Relaxed structures from a DFT study of the reaction SiH2* → SiH* + H* (decomposition of an adsorbed fragment; the group's H moves to a surface Ge atom that is two bonds from its site) bridging the two atoms of one dimer (Ge and Ge) on otherwise clean Si(001)-2×1, with its top layer of Ge

They can include metastable forms and reference structures, such as a clean host or a free molecule. Learned potentials proposed many of the starting structures, and made any amorphous part.

A slab (Ge16H36Si97), relaxed in r2SCAN+rVV10 with the first 64 atoms held:
149
Lattice="15.3748 0 0 0 15.3748 0 0 0 25" pbc="T T F"
H 1.922 0.789 6
H 5.766 0.789 6
H 9.609 0.789 6
H 13.453 0.789 6
H 1.922 3.055 6
H 5.766 3.055 6
H 9.609 3.055 6
H 13.453 3.055 6
H 1.922 4.633 6
H 5.766 4.633 6
H 9.609 4.633 6
H 13.453 4.633 6
H 1.922 6.899 6
H 5.766 6.899 6
H 9.609 6.899 6
H 13.453 6.899 6
H 1.922 8.476 6
H 5.766 8.476 6
H 9.609 8.476 6
H 13.453 8.476 6
H 1.922 10.742 6
H 5.766 10.742 6
H 9.609 10.742 6
H 13.453 10.742 6
H 1.922 12.32 6
H 5.766 12.32 6
H 9.609 12.32 6
H 13.453 12.32 6
H 1.922 14.586 6
H 5.766 14.586 6
H 9.609 14.586 6
H 13.453 14.586 6
Si 1.922 1.922 6.968
Si 5.766 1.922 6.968
Si 9.609 1.922 6.968
Si 13.453 1.922 6.968
Si 1.922 5.766 6.968
Si 5.766 5.766 6.968
Si 9.609 5.766 6.968
Si 13.453 5.766 6.968
Si 1.922 9.609 6.968
Si 5.766 9.609 6.968
Si 9.609 9.609 6.968
Si 13.453 9.609 6.968
Si 1.922 13.453 6.968
Si 5.766 13.453 6.968
Si 9.609 13.453 6.968
Si 13.453 13.453 6.968
Si 0 1.922 8.327
Si 3.844 1.922 8.327
Si 7.687 1.922 8.327
Si 11.531 1.922 8.327
Si 0 5.766 8.327
Si 3.844 5.766 8.327
Si 7.687 5.766 8.327
Si 11.531 5.766 8.327
Si 0 9.609 8.327
Si 3.844 9.609 8.327
Si 7.687 9.609 8.327
Si 11.531 9.609 8.327
Si 0 13.453 8.327
Si 3.844 13.453 8.327
Si 7.687 13.453 8.327
Si 11.531 13.453 8.327
Si 3.858 0 9.686
Si 7.636 0 9.686
Si 11.541 0 9.687
Si 15.322 0 9.685
Si 3.886 3.84 9.676
Si 7.685 3.845 9.688
Si 11.571 3.846 9.692
Si 15.363 3.841 9.679
Si 3.856 7.687 9.683
Si 7.641 7.687 9.681
Si 11.556 7.687 9.679
Si 15.323 7.687 9.684
Si 3.887 11.535 9.676
Si 7.686 11.53 9.688
Si 11.571 11.529 9.693
Si 15.363 11.534 9.679
Si 1.898 0.001 10.963
Si 9.581 0 10.971
Si 1.942 3.844 10.964
Si 9.629 3.873 11.001
Si 1.898 7.688 10.964
Si 9.596 7.688 10.951
Si 1.943 11.532 10.963
Si 9.629 11.503 11.003
Si 5.743 0 11.125
Si 13.427 -0.001 11.122
Si 5.783 3.825 11.094
Si 13.481 3.837 11.107
Si 5.745 7.687 11.111
Si 13.433 7.687 11.125
Si 5.784 11.549 11.094
Si 13.481 11.537 11.107
Si 1.921 1.922 12.299
Si 9.614 1.928 12.31
Si 1.918 5.765 12.301
Si 9.649 5.816 12.335
Si 1.919 9.611 12.3
Si 9.649 9.56 12.335
Si 9.614 13.448 12.312
Si 1.922 13.454 12.299
Si 5.767 1.924 12.519
Si 13.457 1.922 12.513
Si 5.741 5.74 12.475
Si 13.451 5.744 12.502
Si 5.741 9.634 12.475
Si 13.451 9.63 12.502
Si 5.767 13.451 12.518
Si 13.456 13.451 12.514
Si 7.734 5.793 13.734
Si 7.734 9.582 13.733
Si 0.075 1.791 13.794
Si 7.762 1.785 13.804
Si 11.465 2.048 13.799
Si 3.769 2.053 13.793
Si 3.771 5.63 13.786
Si 11.478 5.692 13.805
Si 0.066 5.891 13.787
Si 0.067 9.478 13.786
Si 3.771 9.744 13.786
Si 11.477 9.682 13.806
Si 3.77 13.323 13.793
Si 11.465 13.325 13.801
Si 0.075 13.578 13.792
Si 7.761 13.59 13.805
Ge 2.908 0 14.601
Ge 10.607 0 14.613
Ge 0.932 3.845 14.603
Ge 8.683 3.797 14.634
Ge 2.924 7.687 14.591
Ge 0.934 11.524 14.6
Ge 8.678 11.577 14.636
Ge 11.537 7.687 15.116
Ge 7.768 7.688 15.182
Ge 8.217 0 15.418
Ge 3.316 3.844 15.407
Ge 11.061 3.86 15.396
Ge 0.534 7.685 15.398
Ge 3.318 11.53 15.406
Ge 11.057 11.514 15.397
Ge 0.527 15.372 15.406
H 12.835 7.687 15.949
H 6.44 7.688 15.962
Si 9.677 7.688 16.591
H 9.637 6.479 17.459
H 9.638 8.897 17.457

A slab (Ge16H34Si97), relaxed in r2SCAN+rVV10 with the first 64 atoms held:
147
Lattice="15.3748 0 0 0 15.3748 0 0 0 25" pbc="T T F"
H 1.922 0.789 6
H 5.766 0.789 6
H 9.609 0.789 6
H 13.453 0.789 6
H 1.922 3.055 6
H 5.766 3.055 6
H 9.609 3.055 6
H 13.453 3.055 6
H 1.922 4.633 6
H 5.766 4.633 6
H 9.609 4.633 6
H 13.453 4.633 6
H 1.922 6.899 6
H 5.766 6.899 6
H 9.609 6.899 6
H 13.453 6.899 6
H 1.922 8.476 6
H 5.766 8.476 6
H 9.609 8.476 6
H 13.453 8.476 6
H 1.922 10.742 6
H 5.766 10.742 6
H 9.609 10.742 6
H 13.453 10.742 6
H 1.922 12.32 6
H 5.766 12.32 6
H 9.609 12.32 6
H 13.453 12.32 6
H 1.922 14.586 6
H 5.766 14.586 6
H 9.609 14.586 6
H 13.453 14.586 6
Si 1.922 1.922 6.968
Si 5.766 1.922 6.968
Si 9.609 1.922 6.968
Si 13.453 1.922 6.968
Si 1.922 5.766 6.968
Si 5.766 5.766 6.968
Si 9.609 5.766 6.968
Si 13.453 5.766 6.968
Si 1.922 9.609 6.968
Si 5.766 9.609 6.968
Si 9.609 9.609 6.968
Si 13.453 9.609 6.968
Si 1.922 13.453 6.968
Si 5.766 13.453 6.968
Si 9.609 13.453 6.968
Si 13.453 13.453 6.968
Si 0 1.922 8.327
Si 3.844 1.922 8.327
Si 7.687 1.922 8.327
Si 11.531 1.922 8.327
Si 0 5.766 8.327
Si 3.844 5.766 8.327
Si 7.687 5.766 8.327
Si 11.531 5.766 8.327
Si 0 9.609 8.327
Si 3.844 9.609 8.327
Si 7.687 9.609 8.327
Si 11.531 9.609 8.327
Si 0 13.453 8.327
Si 3.844 13.453 8.327
Si 7.687 13.453 8.327
Si 11.531 13.453 8.327
Si 3.862 0 9.687
Si 7.641 0 9.688
Si 11.545 0 9.685
Si 15.327 0 9.683
Si 3.891 3.843 9.682
Si 7.67 3.841 9.675
Si 11.581 3.842 9.681
Si 15.358 3.844 9.684
Si 3.859 7.687 9.688
Si 7.646 7.687 9.689
Si 11.548 7.687 9.685
Si 15.32 7.687 9.689
Si 3.891 11.532 9.682
Si 7.67 11.534 9.675
Si 11.581 11.532 9.681
Si 15.359 11.53 9.685
Si 9.625 3.846 10.948
Si 9.624 11.529 10.948
Si 1.902 0 10.963
Si 9.589 0 10.972
Si 1.943 3.844 10.964
Si 1.897 7.687 10.966
Si 9.597 7.688 10.975
Si 1.943 11.531 10.964
Si 5.748 0 11.127
Si 13.431 0 11.116
Si 5.789 3.837 11.11
Si 13.474 3.845 11.12
Si 5.751 7.687 11.123
Si 13.424 7.687 11.131
Si 5.789 11.537 11.11
Si 13.474 11.529 11.12
Si 1.926 1.922 12.3
Si 9.62 1.932 12.297
Si 1.917 5.765 12.302
Si 9.638 5.757 12.29
Si 1.917 9.61 12.303
Si 9.637 9.619 12.29
Si 9.621 13.443 12.297
Si 1.926 13.453 12.3
Si 5.773 1.925 12.521
Si 13.458 1.92 12.511
Si 5.758 5.755 12.507
Si 13.433 5.758 12.526
Si 5.758 9.62 12.508
Si 13.433 9.617 12.527
Si 5.773 13.449 12.52
Si 13.458 13.454 12.51
Si 0.077 1.791 13.791
Si 7.777 1.796 13.795
Si 3.774 2.053 13.794
Si 11.468 2.054 13.793
Si 3.768 5.636 13.795
Si 11.423 5.64 13.804
Si 7.777 5.794 13.757
Si 0.063 5.891 13.792
Si 0.063 9.48 13.793
Si 7.776 9.578 13.758
Si 3.768 9.742 13.795
Si 11.423 9.736 13.804
Si 3.774 13.324 13.793
Si 11.469 13.322 13.793
Si 0.077 13.58 13.79
Si 7.777 13.576 13.795
Ge 2.913 0.001 14.602
Ge 10.604 0 14.592
Ge 0.932 3.844 14.602
Ge 2.908 7.689 14.603
Ge 0.932 11.528 14.603
Ge 8.691 3.803 14.656
Ge 8.69 11.569 14.656
Ge 11.11 7.688 14.963
Ge 8.013 7.686 15.164
Ge 8.226 -0.001 15.396
Ge 3.315 3.844 15.408
Ge 11.077 3.839 15.431
Ge 0.52 7.686 15.404
Ge 3.316 11.534 15.409
Ge 11.076 11.537 15.431
Ge 0.53 15.373 15.405
Si 9.721 7.688 16.81
H 9.671 6.455 17.63
H 9.667 8.923 17.628

A slab (Ge16H36Si97), relaxed in r2SCAN+rVV10 with the first 64 atoms held:
149
Lattice="15.3748 0 0 0 15.3748 0 0 0 25" pbc="T T F"
H 1.922 0.789 6
H 5.766 0.789 6
H 9.609 0.789 6
H 13.453 0.789 6
H 1.922 3.055 6
H 5.766 3.055 6
H 9.609 3.055 6
H 13.453 3.055 6
H 1.922 4.633 6
H 5.766 4.633 6
H 9.609 4.633 6
H 13.453 4.633 6
H 1.922 6.899 6
H 5.766 6.899 6
H 9.609 6.899 6
H 13.453 6.899 6
H 1.922 8.476 6
H 5.766 8.476 6
H 9.609 8.476 6
H 13.453 8.476 6
H 1.922 10.742 6
H 5.766 10.742 6
H 9.609 10.742 6
H 13.453 10.742 6
H 1.922 12.32 6
H 5.766 12.32 6
H 9.609 12.32 6
H 13.453 12.32 6
H 1.922 14.586 6
H 5.766 14.586 6
H 9.609 14.586 6
H 13.453 14.586 6
Si 1.922 1.922 6.968
Si 5.766 1.922 6.968
Si 9.609 1.922 6.968
Si 13.453 1.922 6.968
Si 1.922 5.766 6.968
Si 5.766 5.766 6.968
Si 9.609 5.766 6.968
Si 13.453 5.766 6.968
Si 1.922 9.609 6.968
Si 5.766 9.609 6.968
Si 9.609 9.609 6.968
Si 13.453 9.609 6.968
Si 1.922 13.453 6.968
Si 5.766 13.453 6.968
Si 9.609 13.453 6.968
Si 13.453 13.453 6.968
Si 0 1.922 8.327
Si 3.844 1.922 8.327
Si 7.687 1.922 8.327
Si 11.531 1.922 8.327
Si 0 5.766 8.327
Si 3.844 5.766 8.327
Si 7.687 5.766 8.327
Si 11.531 5.766 8.327
Si 0 9.609 8.327
Si 3.844 9.609 8.327
Si 7.687 9.609 8.327
Si 11.531 9.609 8.327
Si 0 13.453 8.327
Si 3.844 13.453 8.327
Si 7.687 13.453 8.327
Si 11.531 13.453 8.327
Si 3.865 0 9.688
Si 15.33 -0.001 9.681
Si 3.892 3.843 9.684
Si 7.664 3.841 9.673
Si 11.576 3.842 9.678
Si 15.358 3.844 9.686
Si 3.863 7.687 9.69
Si 7.65 7.688 9.69
Si 11.546 7.689 9.685
Si 15.323 7.688 9.688
Si 3.89 11.532 9.682
Si 7.67 11.536 9.675
Si 11.58 11.533 9.682
Si 15.356 11.531 9.687
Si 7.642 15.373 9.687
Si 11.546 15.372 9.681
Si 9.619 3.843 10.941
Si 9.624 11.535 10.949
Si 1.904 -0.001 10.963
Si 9.595 -0.001 10.967
Si 1.943 3.844 10.966
Si 1.9 7.687 10.966
Si 9.599 7.689 10.979
Si 1.942 11.53 10.965
Si 5.75 0.002 11.129
Si 5.787 3.835 11.118
Si 13.467 3.847 11.117
Si 5.755 7.683 11.126
Si 13.426 7.694 11.127
Si 5.788 11.537 11.111
Si 13.47 11.528 11.125
Si 13.433 15.369 11.109
Si 1.925 1.921 12.301
Si 9.577 1.927 12.275
Si 1.921 5.765 12.304
Si 9.609 5.754 12.277
Si 1.917 9.609 12.304
Si 9.637 9.628 12.29
Si 9.615 13.448 12.303
Si 1.924 13.453 12.3
Si 5.783 1.921 12.531
Si 13.467 1.916 12.499
Si 5.77 5.756 12.518
Si 13.447 5.764 12.52
Si 5.756 9.619 12.508
Si 13.431 9.616 12.535
Si 5.77 13.448 12.52
Si 13.454 13.455 12.515
Si 11.447 1.946 13.731
Si 0.076 1.789 13.794
Si 7.794 1.831 13.795
Si 3.776 2.052 13.791
Si 3.773 5.634 13.793
Si 7.799 5.736 13.756
Si 11.418 5.74 13.76
Si 0.069 5.895 13.796
Si 0.064 9.478 13.795
Si 7.774 9.597 13.756
Si 3.767 9.741 13.796
Si 11.417 9.737 13.806
Si 3.772 13.325 13.794
Si 11.465 13.31 13.805
Si 0.076 13.579 13.791
Si 7.769 13.577 13.801
Ge 2.911 0.003 14.603
Ge 0.932 3.843 14.602
Ge 2.914 7.686 14.605
Ge 0.932 11.526 14.603
Ge 10.536 15.322 14.621
Ge 8.693 11.577 14.665
Ge 8.33 3.799 15.031
Ge 11.028 7.719 14.987
Ge 10.817 3.829 15.052
Ge 8.17 7.673 15.059
Ge 8.163 0.013 15.397
Ge 3.314 3.842 15.405
Ge 0.526 7.687 15.41
Ge 3.315 11.534 15.409
Ge 11.08 11.528 15.436
Ge 0.526 15.37 15.407
H 7.79 3.832 16.469
H 11.417 3.802 16.465
Si 9.662 7.681 16.869
H 9.642 6.43 17.664
H 9.619 8.9 17.71

A slab (Ge16H34Si97), relaxed in r2SCAN+rVV10 with the first 64 atoms held:
147
Lattice="15.3748 0 0 0 15.3748 0 0 0 25" pbc="T T F"
H 1.922 0.789 6
H 5.766 0.789 6
H 9.609 0.789 6
H 13.453 0.789 6
H 1.922 3.055 6
H 5.766 3.055 6
H 9.609 3.055 6
H 13.453 3.055 6
H 1.922 4.633 6
H 5.766 4.633 6
H 9.609 4.633 6
H 13.453 4.633 6
H 1.922 6.899 6
H 5.766 6.899 6
H 9.609 6.899 6
H 13.453 6.899 6
H 1.922 8.476 6
H 5.766 8.476 6
H 9.609 8.476 6
H 13.453 8.476 6
H 1.922 10.742 6
H 5.766 10.742 6
H 9.609 10.742 6
H 13.453 10.742 6
H 1.922 12.32 6
H 5.766 12.32 6
H 9.609 12.32 6
H 13.453 12.32 6
H 1.922 14.586 6
H 5.766 14.586 6
H 9.609 14.586 6
H 13.453 14.586 6
Si 1.922 1.922 6.968
Si 5.766 1.922 6.968
Si 9.609 1.922 6.968
Si 13.453 1.922 6.968
Si 1.922 5.766 6.968
Si 5.766 5.766 6.968
Si 9.609 5.766 6.968
Si 13.453 5.766 6.968
Si 1.922 9.609 6.968
Si 5.766 9.609 6.968
Si 9.609 9.609 6.968
Si 13.453 9.609 6.968
Si 1.922 13.453 6.968
Si 5.766 13.453 6.968
Si 9.609 13.453 6.968
Si 13.453 13.453 6.968
Si 0 1.922 8.327
Si 3.844 1.922 8.327
Si 7.687 1.922 8.327
Si 11.531 1.922 8.327
Si 0 5.766 8.327
Si 3.844 5.766 8.327
Si 7.687 5.766 8.327
Si 11.531 5.766 8.327
Si 0 9.609 8.327
Si 3.844 9.609 8.327
Si 7.687 9.609 8.327
Si 11.531 9.609 8.327
Si 0 13.453 8.327
Si 3.844 13.453 8.327
Si 7.687 13.453 8.327
Si 11.531 13.453 8.327
Si 3.864 0 9.687
Si 7.642 -0.001 9.688
Si 3.89 3.842 9.682
Si 7.666 3.842 9.678
Si 11.571 3.844 9.685
Si 15.358 3.843 9.684
Si 3.86 7.687 9.685
Si 7.65 7.688 9.69
Si 11.546 7.689 9.683
Si 15.325 7.689 9.683
Si 3.887 11.534 9.678
Si 7.677 11.531 9.684
Si 11.577 11.529 9.688
Si 15.358 11.532 9.684
Si 11.546 15.373 9.681
Si 15.331 15.373 9.68
Si 1.903 0 10.963
Si 1.942 3.844 10.964
Si 9.616 3.844 10.962
Si 1.9 7.688 10.963
Si 9.599 7.686 10.98
Si 1.942 11.533 10.963
Si 9.629 11.521 10.977
Si 9.593 15.373 10.969
Si 5.748 0.004 11.127
Si 5.783 3.835 11.114
Si 13.469 3.845 11.114
Si 5.749 7.687 11.116
Si 13.43 7.696 11.118
Si 5.783 11.544 11.102
Si 13.475 11.533 11.12
Si 13.435 15.367 11.106
Si 1.925 1.922 12.3
Si 9.58 1.925 12.29
Si 1.92 5.766 12.3
Si 9.612 5.761 12.299
Si 1.916 9.611 12.298
Si 9.638 9.595 12.329
Si 9.613 13.449 12.308
Si 1.923 13.454 12.3
Si 5.78 1.922 12.529
Si 13.472 1.913 12.495
Si 5.754 5.76 12.502
Si 13.458 5.767 12.506
Si 5.737 9.626 12.487
Si 13.444 9.62 12.52
Si 5.767 13.452 12.517
Si 13.454 13.457 12.514
Si 11.46 1.944 13.736
Si 0.078 1.789 13.793
Si 7.782 1.827 13.802
Si 3.775 2.054 13.791
Si 3.768 5.635 13.791
Si 7.761 5.75 13.752
Si 11.45 5.752 13.759
Si 0.071 5.896 13.791
Si 0.068 9.481 13.789
Si 7.73 9.602 13.754
Si 3.762 9.746 13.792
Si 11.458 9.722 13.816
Si 3.771 13.326 13.793
Si 11.466 13.309 13.804
Si 0.075 13.582 13.791
Si 7.762 13.58 13.801
Ge 2.913 0.004 14.602
Ge 0.932 3.844 14.601
Ge 2.91 7.689 14.599
Ge 0.933 11.53 14.602
Ge 8.678 11.575 14.649
Ge 10.54 15.323 14.62
Ge 8.344 3.813 15.01
Ge 10.841 3.84 15.041
Ge 8.237 7.675 15.042
Ge 10.995 7.712 15.008
Ge 8.165 0.009 15.4
Ge 3.315 3.844 15.406
Ge 0.525 7.69 15.404
Ge 3.315 11.535 15.409
Ge 11.059 11.523 15.428
Ge 0.53 15.372 15.407
H 11.427 3.812 16.457
Si 9.641 7.694 16.964
H 9.625 9.208 17.082

A slab (Ge16H34Si97), relaxed in r2SCAN+rVV10 with the first 64 atoms held:
147
Lattice="15.3748 0 0 0 15.3748 0 0 0 25" pbc="T T F"
H 1.922 0.789 6
H 5.766 0.789 6
H 9.609 0.789 6
H 13.453 0.789 6
H 1.922 3.055 6
H 5.766 3.055 6
H 9.609 3.055 6
H 13.453 3.055 6
H 1.922 4.633 6
H 5.766 4.633 6
H 9.609 4.633 6
H 13.453 4.633 6
H 1.922 6.899 6
H 5.766 6.899 6
H 9.609 6.899 6
H 13.453 6.899 6
H 1.922 8.476 6
H 5.766 8.476 6
H 9.609 8.476 6
H 13.453 8.476 6
H 1.922 10.742 6
H 5.766 10.742 6
H 9.609 10.742 6
H 13.453 10.742 6
H 1.922 12.32 6
H 5.766 12.32 6
H 9.609 12.32 6
H 13.453 12.32 6
H 1.922 14.586 6
H 5.766 14.586 6
H 9.609 14.586 6
H 13.453 14.586 6
Si 1.922 1.922 6.968
Si 5.766 1.922 6.968
Si 9.609 1.922 6.968
Si 13.453 1.922 6.968
Si 1.922 5.766 6.968
Si 5.766 5.766 6.968
Si 9.609 5.766 6.968
Si 13.453 5.766 6.968
Si 1.922 9.609 6.968
Si 5.766 9.609 6.968
Si 9.609 9.609 6.968
Si 13.453 9.609 6.968
Si 1.922 13.453 6.968
Si 5.766 13.453 6.968
Si 9.609 13.453 6.968
Si 13.453 13.453 6.968
Si 0 1.922 8.327
Si 3.844 1.922 8.327
Si 7.687 1.922 8.327
Si 11.531 1.922 8.327
Si 0 5.766 8.327
Si 3.844 5.766 8.327
Si 7.687 5.766 8.327
Si 11.531 5.766 8.327
Si 0 9.609 8.327
Si 3.844 9.609 8.327
Si 7.687 9.609 8.327
Si 11.531 9.609 8.327
Si 0 13.453 8.327
Si 3.844 13.453 8.327
Si 7.687 13.453 8.327
Si 11.531 13.453 8.327
Si 3.862 0.001 9.689
Si 7.64 0 9.688
Si 15.323 0.002 9.684
Si 3.892 3.841 9.68
Si 7.676 3.843 9.687
Si 11.578 3.845 9.687
Si 15.363 3.842 9.681
Si 3.859 7.687 9.681
Si 7.648 7.689 9.685
Si 11.55 7.689 9.68
Si 15.326 7.689 9.682
Si 3.883 11.536 9.673
Si 7.676 11.524 9.69
Si 11.571 11.525 9.694
Si 15.363 11.535 9.675
Si 11.542 15.372 9.686
Si 1.899 0.004 10.963
Si 9.588 0 10.972
Si 1.946 3.842 10.963
Si 9.631 3.821 10.977
Si 1.901 7.687 10.961
Si 9.6 7.666 10.969
Si 1.94 11.537 10.96
Si 9.624 11.511 11.001
Si 5.746 0.013 11.128
Si 13.427 0.014 11.117
Si 5.783 3.828 11.11
Si 13.48 3.838 11.11
Si 5.748 7.683 11.109
Si 13.431 7.692 11.116
Si 5.775 11.557 11.096
Si 13.482 11.554 11.104
Si 1.922 1.924 12.305
Si 9.591 1.907 12.322
Si 1.919 5.766 12.298
Si 9.62 5.76 12.301
Si 1.918 9.613 12.289
Si 9.635 9.551 12.345
Si 9.607 13.447 12.312
Si 1.921 13.457 12.299
Si 5.791 1.926 12.54
Si 13.436 1.929 12.523
Si 5.75 5.754 12.491
Si 13.451 5.759 12.495
Si 5.714 9.632 12.463
Si 13.477 9.636 12.485
Si 5.763 13.46 12.516
Si 13.455 13.469 12.508
Si 7.758 5.668 13.734
Si 7.692 9.638 13.738
Si 0.065 1.798 13.789
Si 7.794 1.866 13.813
Si 3.779 2.059 13.791
Si 11.446 2.092 13.812
Si 3.769 5.631 13.79
Si 11.459 5.612 13.766
Si 0.065 5.892 13.781
Si 0.078 9.491 13.782
Si 3.755 9.751 13.789
Si 11.511 9.784 13.787
Si 3.767 13.334 13.791
Si 11.461 13.376 13.784
Si 0.071 13.593 13.792
Si 7.75 13.623 13.808
Ge 2.909 0.013 14.602
Ge 10.576 0.045 14.603
Ge 0.929 3.845 14.602
Ge 2.91 7.687 14.589
Ge 0.933 11.543 14.599
Ge 8.676 11.616 14.628
Ge 11.081 7.688 14.817
Ge 8.214 7.656 14.928
Ge 8.429 3.805 15.057
Ge 0.525 0.009 15.404
Ge 8.198 0.042 15.396
Ge 3.313 3.845 15.408
Ge 10.969 3.876 15.414
Ge 0.523 7.69 15.39
Ge 3.316 11.542 15.407
Ge 11.055 11.577 15.393
H 7.706 3.869 16.417
Si 9.693 7.888 16.712
H 9.62 9.394 16.822

A slab (Ge16H34Si97), relaxed in r2SCAN+rVV10 with the first 64 atoms held:
147
Lattice="15.3748 0 0 0 15.3748 0 0 0 25" pbc="T T F"
H 1.922 0.789 6
H 5.766 0.789 6
H 9.609 0.789 6
H 13.453 0.789 6
H 1.922 3.055 6
H 5.766 3.055 6
H 9.609 3.055 6
H 13.453 3.055 6
H 1.922 4.633 6
H 5.766 4.633 6
H 9.609 4.633 6
H 13.453 4.633 6
H 1.922 6.899 6
H 5.766 6.899 6
H 9.609 6.899 6
H 13.453 6.899 6
H 1.922 8.476 6
H 5.766 8.476 6
H 9.609 8.476 6
H 13.453 8.476 6
H 1.922 10.742 6
H 5.766 10.742 6
H 9.609 10.742 6
H 13.453 10.742 6
H 1.922 12.32 6
H 5.766 12.32 6
H 9.609 12.32 6
H 13.453 12.32 6
H 1.922 14.586 6
H 5.766 14.586 6
H 9.609 14.586 6
H 13.453 14.586 6
Si 1.922 1.922 6.968
Si 5.766 1.922 6.968
Si 9.609 1.922 6.968
Si 13.453 1.922 6.968
Si 1.922 5.766 6.968
Si 5.766 5.766 6.968
Si 9.609 5.766 6.968
Si 13.453 5.766 6.968
Si 1.922 9.609 6.968
Si 5.766 9.609 6.968
Si 9.609 9.609 6.968
Si 13.453 9.609 6.968
Si 1.922 13.453 6.968
Si 5.766 13.453 6.968
Si 9.609 13.453 6.968
Si 13.453 13.453 6.968
Si 0 1.922 8.327
Si 3.844 1.922 8.327
Si 7.687 1.922 8.327
Si 11.531 1.922 8.327
Si 0 5.766 8.327
Si 3.844 5.766 8.327
Si 7.687 5.766 8.327
Si 11.531 5.766 8.327
Si 0 9.609 8.327
Si 3.844 9.609 8.327
Si 7.687 9.609 8.327
Si 11.531 9.609 8.327
Si 0 13.453 8.327
Si 3.844 13.453 8.327
Si 7.687 13.453 8.327
Si 11.531 13.453 8.327
Si 3.866 0.002 9.691
Si 7.639 -0.001 9.689
Si 15.329 0 9.681
Si 3.89 3.84 9.678
Si 7.666 3.844 9.684
Si 11.573 3.847 9.687
Si 15.363 3.842 9.683
Si 3.862 7.686 9.683
Si 7.648 7.689 9.687
Si 11.549 7.689 9.68
Si 15.328 7.689 9.681
Si 3.881 11.537 9.672
Si 7.678 11.525 9.691
Si 11.572 11.525 9.695
Si 15.36 11.535 9.678
Si 11.54 15.372 9.686
Si 1.902 0.004 10.963
Si 9.586 0.001 10.974
Si 1.945 3.842 10.964
Si 9.621 3.831 10.969
Si 1.903 7.687 10.961
Si 9.6 7.67 10.971
Si 1.939 11.537 10.961
Si 9.627 11.514 11.004
Si 5.75 0.02 11.136
Si 13.432 0.003 11.108
Si 5.776 3.827 11.111
Si 13.475 3.838 11.108
Si 5.75 7.679 11.114
Si 13.433 7.693 11.112
Si 13.48 11.548 11.111
Si 5.773 11.56 11.093
Si 1.926 1.922 12.306
Si 9.561 1.92 12.304
Si 1.921 5.766 12.298
Si 9.594 5.764 12.305
Si 1.917 9.612 12.29
Si 9.634 9.553 12.347
Si 1.921 13.456 12.298
Si 9.605 13.45 12.322
Si 13.457 1.919 12.506
Si 5.763 5.749 12.496
Si 13.465 5.76 12.493
Si 5.708 9.635 12.456
Si 13.473 9.629 12.494
Si 5.762 13.461 12.516
Si 13.454 13.467 12.513
Si 5.809 1.932 12.551
Si 11.442 1.985 13.748
Si 11.457 5.678 13.741
Si 7.683 9.646 13.73
Si 0.072 1.793 13.792
Si 7.805 1.965 13.846
Si 3.786 2.062 13.789
Si 3.775 5.629 13.785
Si 7.751 5.581 13.766
Si 0.073 5.891 13.786
Si 0.078 9.486 13.785
Si 3.754 9.752 13.788
Si 11.504 9.763 13.796
Si 3.766 13.335 13.791
Si 11.464 13.348 13.799
Si 0.073 13.59 13.792
Si 7.745 13.62 13.817
Ge 2.914 0.018 14.602
Ge 0.933 3.842 14.604
Ge 2.918 7.685 14.588
Ge 0.934 11.539 14.6
Ge 8.671 11.612 14.638
Ge 10.529 15.363 14.623
Ge 8.175 7.628 14.867
Ge 11.053 7.701 14.885
Ge 10.72 3.838 15.08
Ge 0.53 0.005 15.407
Ge 8.159 0.072 15.378
Ge 3.319 3.846 15.407
Ge 8.185 3.826 15.395
Ge 0.531 7.689 15.395
Ge 3.316 11.543 15.407
Ge 11.053 11.553 15.404
H 11.504 3.84 16.406
Si 9.597 7.883 16.709
H 9.566 9.389 16.832
